Relaxed structures: P4/mmm BaNb4O6(001) on Fm-3m TaN(100)

1 cell of BaNb4O6(001) on 2 of TaN(100), with [010] along [001]; the film is strained by +5.0% and +5.0% in the plane and −3.5% along its normal. The learned potential PET-MAD placed the film on the substrate, for up to three pairs of terminations. DFT then relaxed up to 6 Å on each side of the interface, with the rest of the substrate held and the rest of the film rigid, and the same atoms of each slab alone.

The interface (2 Ba, 12 N, 8 Nb, 12 O and 12 Ta atoms), relaxed in r2SCAN+rVV10:
46
Lattice="3.1032 3.1032 0 -3.1032 3.1032 0 0 0 40.32" pbc="T T F"
N -0.277 3.003 6.522
N 2.826 3.003 6.522
Ta 1.272 1.448 6.883
Ta 1.272 4.551 6.883
Ta -0.238 3.025 8.809
Ta 2.865 3.025 8.809
N 1.314 1.476 9.06
N 1.314 4.58 9.06
N -0.301 3.011 11.063
N 2.802 3.011 11.063
Ta 1.259 1.462 11.275
Ta 1.259 4.565 11.275
Ta -0.034 3.189 13.249
Ta 2.972 3.019 13.284
N 1.39 1.51 13.471
N -1.565 1.594 13.514
N 2.885 3.002 15.484
N -0.077 3.149 15.484
Ta 1.318 1.445 15.706
Ta 1.474 4.699 15.728
Ta -0.172 3.028 17.725
Ta 3.013 3.101 17.718
N 1.467 1.561 17.87
N 1.376 4.565 17.935
O -0.146 3.053 19.867
O 2.982 3.078 19.865
Nb 1.414 4.616 20.129
O 1.416 1.512 21.974
Nb -0.143 3.056 21.968
Nb 2.959 3.062 21.971
Nb 1.415 4.614 23.899
O -0.138 3.063 24.025
O 2.966 3.065 24.025
Ba 1.414 1.512 25.909
O 1.409 4.612 25.91
O -0.138 3.06 27.797
O 2.966 3.064 27.795
Nb 1.412 4.613 27.935
O 1.41 1.51 29.894
Nb -0.129 3.081 29.851
Nb 2.961 3.057 29.851
Nb 1.413 4.615 31.837
O -0.144 3.055 31.963
O 2.97 3.068 31.963
Ba 1.418 1.516 33.587
O 1.39 4.594 33.792

The strained slab of P4/mmm BaNb4O6(001) alone (2 Ba, 8 Nb and 12 O atoms), relaxed in r2SCAN+rVV10:
22
Lattice="3.1032 3.1032 0 -3.1032 3.1032 0 0 0 26.88" pbc="T T F"
O -0.265 3.009 6.484
O 2.858 3.009 6.484
Nb 1.299 4.597 6.606
Nb -0.264 3.018 8.496
Nb 2.857 3.017 8.496
O 1.297 1.467 8.553
Nb 1.297 4.573 10.481
O -0.251 3.022 10.602
O 2.844 3.023 10.602
Ba 1.299 1.476 12.483
O 1.294 4.577 12.484
O -0.253 3.024 14.371
O 2.85 3.029 14.369
Nb 1.296 4.578 14.509
Nb -0.244 3.045 16.425
Nb 2.845 3.022 16.425
O 1.294 1.474 16.468
Nb 1.297 4.58 18.41
O -0.26 3.02 18.536
O 2.855 3.033 18.537
Ba 1.302 1.481 20.161
O 1.275 4.559 20.366

The interface (2 Ba, 12 N, 8 Nb, 12 O and 12 Ta atoms), relaxed in r2SCAN+rVV10:
46
Lattice="3.1032 3.1032 0 -3.1032 3.1032 0 0 0 40.96" pbc="T T F"
N -0.277 3.003 6.684
N 2.826 3.003 6.684
Ta 1.272 1.448 7.045
Ta 1.272 4.551 7.045
Ta -0.238 3.025 8.971
Ta 2.865 3.025 8.971
N 1.314 1.476 9.222
N 1.314 4.58 9.222
N -0.301 3.011 11.225
N 2.802 3.011 11.225
Ta 1.259 1.462 11.437
Ta 1.259 4.565 11.437
Ta -0.247 3.163 13.413
Ta 2.732 3.294 13.429
N 1.302 1.617 13.655
N 1.185 4.835 13.662
N -0.239 3.073 15.607
N 2.755 3.257 15.726
Ta 1.343 1.558 15.866
Ta 1.177 4.758 15.853
Ta -0.364 3.291 17.669
N 1.187 1.695 18.13
N 1.305 4.72 18.13
Ta 2.835 3.149 18.154
O 2.878 3.092 20.139
Ba -0.068 2.903 20.696
O -1.659 4.508 22.178
O 1.422 4.526 22.184
Nb -0.123 6.073 22.311
O -0.116 2.963 24.225
Nb -1.674 4.521 24.268
Nb 1.441 4.508 24.269
Nb -0.118 6.069 26.193
O -1.668 4.515 26.33
O 1.432 4.519 26.331
Ba -0.116 2.966 28.216
O -0.121 6.067 28.217
O -1.666 4.512 30.076
O 1.435 4.517 30.075
Nb -0.116 6.069 30.221
O -0.117 2.961 32.107
Nb -1.674 4.521 32.171
Nb 1.442 4.508 32.17
Nb -0.105 6.077 34.034
O -1.679 4.502 34.187
O 1.435 4.517 34.187

The strained slab of P4/mmm BaNb4O6(001) alone (2 Ba, 8 Nb and 12 O atoms), relaxed in r2SCAN+rVV10:
22
Lattice="3.1032 3.1032 0 -3.1032 3.1032 0 0 0 26.88" pbc="T T F"
O 0 5.94 6.469
Ba 0.018 2.851 6.715
O -1.544 4.392 8.338
O 1.562 4.396 8.338
Nb 0.011 5.948 8.426
O 0.009 2.842 10.408
Nb -1.546 4.394 10.441
Nb 1.565 4.396 10.442
Nb 0.01 5.946 12.372
O -1.54 4.393 12.509
O 1.56 4.396 12.51
Ba 0.011 2.844 14.395
O 0.007 5.945 14.396
O -1.538 4.39 16.256
O 1.562 4.395 16.254
Nb 0.012 5.946 16.401
O 0.01 2.839 18.287
Nb 1.57 4.386 18.349
Nb -1.546 4.399 18.35
Nb 0.023 5.955 20.213
O -1.551 4.38 20.366
O 1.563 4.395 20.366
